Relaxed structures: Pm-3m NdHg(110) on P4/mmm MnAl(201)

2 cells of NdHg(110) on 2 of MnAl(201), with [1-10] along [010]; the film is strained by +3.8% and −0.4% in the plane and −1.1% along its normal. The learned potential PET-MAD placed the film on the substrate, for up to three pairs of terminations. DFT then relaxed up to 6 Å on each side of the interface, with the rest of the substrate held and the rest of the film rigid, and the same atoms of each slab alone.

The interface (18 Al, 10 Hg, 18 Mn and 10 Nd atoms), relaxed in r2SCAN+rVV10:
56
Lattice="5.5807 0 0 0 7.5735 0 0 0 38.4" pbc="T T F"
Al 1.395 1.311 7.195
Al 4.186 1.311 7.195
Mn 0 3.461 7.844
Mn 2.79 3.461 7.844
Al 1.395 5.612 8.492
Al 4.186 5.612 8.492
Mn 0 0.189 9.141
Mn 2.79 0.189 9.141
Al 1.395 2.339 9.789
Al 4.186 2.339 9.789
Mn 0 4.489 10.438
Mn 2.79 4.489 10.438
Al 1.395 6.64 11.086
Al 4.186 6.64 11.086
Mn 0 1.217 11.735
Mn 2.79 1.217 11.735
Al 1.395 3.367 12.383
Al 4.186 3.367 12.383
Mn 5.577 5.501 13.041
Mn 2.794 5.499 13.062
Al 1.398 0.08 13.689
Al 4.183 0.087 13.688
Mn 0.005 2.249 14.289
Mn 2.786 2.251 14.337
Al 1.416 4.386 15.007
Al 4.165 4.376 15.011
Mn 5.577 6.497 15.638
Mn 2.796 6.534 15.688
Al 1.406 1.15 16.235
Al 4.178 1.16 16.237
Mn 0.004 3.262 16.809
Mn 2.781 3.196 17.183
Al 1.346 5.361 17.708
Al 4.234 5.354 17.706
Mn 0.002 0.076 18.005
Mn 2.809 7.504 18.291
Nd 5.545 2.753 19.653
Hg 2.779 4.792 20.157
Hg 2.734 1.333 20.504
Nd 5.561 6.649 20.517
Hg 0.028 1.393 22.812
Nd 2.816 3.209 22.904
Hg 0.031 4.857 23.036
Nd 2.8 6.918 22.997
Hg 2.791 1.187 25.578
Nd 0.001 3.08 25.578
Hg 2.791 4.974 25.578
Nd 0.001 6.867 25.578
Nd 2.792 3.078 28.315
Nd 2.792 6.864 28.315
Hg 0.006 1.19 28.432
Hg 0.006 4.977 28.432
Hg 2.787 1.187 31.044
Hg 2.787 4.974 31.044
Nd 0 3.079 31.115
Nd 0 6.866 31.115

The strained slab of Pm-3m NdHg(110) alone (10 Hg and 10 Nd atoms), relaxed in r2SCAN+rVV10:
20
Lattice="5.5807 0 0 0 7.5735 0 0 0 25.6" pbc="T T F"
Hg 2.797 1.359 7.57
Nd 0.007 3.252 7.595
Hg 2.797 5.144 7.57
Nd 0.007 7.038 7.595
Hg 0.011 1.359 10.118
Nd 2.799 3.252 10.146
Hg 0.012 5.146 10.118
Nd 2.798 7.038 10.144
Hg 2.791 1.359 12.794
Nd 0.001 3.252 12.794
Hg 2.791 5.146 12.794
Nd 0.001 7.039 12.794
Nd 2.792 3.25 15.531
Nd 2.792 7.036 15.531
Hg 0.005 1.362 15.648
Hg 0.005 5.149 15.648
Hg 2.787 1.359 18.26
Nd 0 3.251 18.331
Hg 2.787 5.146 18.26
Nd 0 7.038 18.331

The interface (18 Al, 10 Hg, 18 Mn and 10 Nd atoms), relaxed in r2SCAN+rVV10:
56
Lattice="5.5807 0 0 0 7.5735 0 0 0 38.4" pbc="T T F"
Mn 0 6.734 7.121
Mn 2.79 6.734 7.121
Al 1.395 1.311 7.769
Al 4.186 1.311 7.769
Mn 0 3.461 8.418
Mn 2.79 3.461 8.418
Al 1.395 5.612 9.066
Al 4.186 5.612 9.066
Mn 0 0.189 9.715
Mn 2.79 0.189 9.715
Al 1.395 2.339 10.363
Al 4.186 2.339 10.363
Mn 0 4.489 11.012
Mn 2.79 4.489 11.012
Al 1.395 6.64 11.66
Al 4.186 6.64 11.66
Mn 0 1.217 12.309
Mn 2.79 1.217 12.309
Al 1.392 3.349 12.979
Al 4.189 3.354 12.976
Mn 0.005 5.507 13.603
Mn 2.786 5.51 13.61
Al 1.394 0.095 14.253
Al 4.187 0.088 14.254
Mn 2.796 2.214 14.904
Mn 5.575 2.225 14.969
Al 1.392 4.378 15.565
Al 4.189 4.386 15.562
Mn 0.006 6.542 16.159
Mn 2.786 6.565 16.176
Al 1.392 1.058 16.912
Al 4.19 1.051 16.915
Mn 2.796 3.194 17.467
Mn 5.575 3.234 17.642
Al 1.423 5.462 18.061
Al 4.159 5.468 18.059
Nd 2.79 0.22 19.773
Hg 0.002 1.987 20.146
Hg 0 5.867 20.339
Nd 2.793 3.899 20.385
Nd 0.001 0.166 22.797
Hg 2.791 1.872 22.847
Nd 0.002 3.891 22.928
Hg 2.791 5.907 22.901
Nd 2.8 0.13 25.473
Hg 0.009 2.023 25.473
Nd 2.8 3.917 25.473
Hg 0.009 5.81 25.473
Nd 0.01 0.127 28.21
Nd 0.01 3.914 28.21
Hg 2.804 2.027 28.327
Hg 2.804 5.814 28.327
Hg 0.006 2.024 30.939
Hg 0.006 5.81 30.939
Nd 2.799 0.129 31.009
Nd 2.799 3.916 31.009
